Relaxed surfaces of InPt3 (Pm-3m)

Miller indices refer to the conventional cell with roughly a = 4.0 Å. A slab's termination, or an adsorbate's site, needn't be the most stable one. Unless it was free, the lattice is the bulk crystal's, which may come from another functional.

A (221) slab (16 In and 48 Pt atoms), relaxed in r2SCAN:
64
Lattice="5.6772 0 0 0 17.0317 0 0 0 25.0451" pbc="T T F"
Pt 1.404 1.145 7.418
Pt 4.273 1.145 7.418
In 2.839 15.832 7.635
In 0 7.547 7.824
Pt 2.839 7.507 8.05
Pt 0 15.917 7.956
Pt 1.388 5.244 8.606
Pt 4.289 5.244 8.606
Pt 1.414 13.677 8.622
Pt 4.263 13.677 8.622
In 0 11.325 8.928
In 2.839 2.931 8.951
Pt 0 2.876 9.125
Pt 2.839 11.379 9.242
Pt 1.391 9.067 9.76
Pt 4.286 9.067 9.76
Pt 1.433 0.468 9.942
Pt 4.244 0.468 9.942
Pt 2.839 15.152 10.547
In 2.839 6.639 10.591
Pt 0 6.658 10.568
In 0 15.117 10.577
Pt 1.428 4.238 11.189
Pt 4.249 4.238 11.189
Pt 1.414 12.77 11.228
Pt 4.263 12.77 11.228
In 0 1.928 11.843
Pt 2.839 1.91 11.834
Pt 0 10.434 11.777
In 2.839 10.382 11.834
Pt 1.403 8.053 12.512
Pt 4.274 8.053 12.512
Pt 1.403 16.548 12.534
Pt 4.274 16.548 12.534
In 0 5.642 13.202
Pt 2.839 5.659 13.211
In 2.839 14.22 13.211
Pt 0 14.168 13.268
Pt 1.414 11.831 13.817
Pt 4.263 11.831 13.817
Pt 1.428 3.332 13.856
Pt 4.249 3.332 13.856
Pt 0 0.911 14.477
In 2.839 0.93 14.454
Pt 2.839 9.449 14.498
In 0 9.484 14.468
Pt 1.433 7.101 15.103
Pt 4.244 7.101 15.103
Pt 1.391 15.534 15.285
Pt 4.286 15.534 15.285
Pt 2.839 13.223 15.804
Pt 0 4.693 15.92
In 2.839 4.639 16.094
In 0 13.276 16.117
Pt 1.388 2.325 16.439
Pt 4.289 2.325 16.439
Pt 1.414 10.925 16.423
Pt 4.263 10.925 16.423
Pt 2.839 0.063 16.995
Pt 0 8.684 17.089
In 0 0.022 17.221
In 2.839 8.77 17.41
Pt 1.404 6.424 17.627
Pt 4.273 6.424 17.627

A (211) slab (14 In and 42 Pt atoms), relaxed in r2SCAN:
56
Lattice="5.6772 0 0 0 13.9063 0 0 0 25.8121" pbc="T T F"
Pt 1.403 0.168 7.485
Pt 4.274 0.168 7.485
In 0 2.517 7.778
In 0 9.343 7.974
Pt 2.839 2.399 8.137
Pt 2.839 9.453 8.179
Pt 1.385 11.652 8.835
Pt 4.292 11.652 8.835
Pt 1.407 4.639 8.859
Pt 4.27 4.639 8.859
In 2.839 6.959 9.254
Pt 0 6.987 9.545
Pt 0 0.008 9.775
In 2.839 13.887 9.769
Pt 1.405 2.322 10.505
Pt 4.272 2.322 10.505
Pt 1.411 9.261 10.468
Pt 4.267 9.261 10.468
In 0 4.683 11.23
Pt 2.839 4.671 11.255
In 0 11.558 11.31
Pt 2.839 11.57 11.329
Pt 1.436 6.969 12.017
Pt 4.241 6.969 12.017
Pt 1.413 13.884 12.157
Pt 4.264 13.884 12.157
Pt 0 2.318 12.906
In 2.839 2.318 12.906
Pt 0 9.271 12.906
In 2.839 9.271 12.906
Pt 1.413 4.657 13.656
Pt 4.264 4.657 13.656
Pt 1.436 11.572 13.795
Pt 4.241 11.572 13.795
In 0 6.984 14.502
Pt 2.839 6.972 14.484
In 0 13.859 14.583
Pt 2.839 13.871 14.557
Pt 1.405 2.314 15.307
Pt 4.272 2.314 15.307
Pt 1.411 9.281 15.344
Pt 4.267 9.281 15.344
Pt 0 4.628 16.037
In 2.839 4.655 16.043
Pt 0 11.554 16.267
In 2.839 11.583 16.558
Pt 1.385 6.89 16.977
Pt 4.292 6.89 16.977
Pt 1.407 13.903 16.953
Pt 4.27 13.903 16.953
Pt 2.839 9.089 17.634
Pt 2.839 2.236 17.676
In 0 9.198 17.838
In 0 2.119 18.034
Pt 1.403 4.467 18.327
Pt 4.274 4.467 18.327
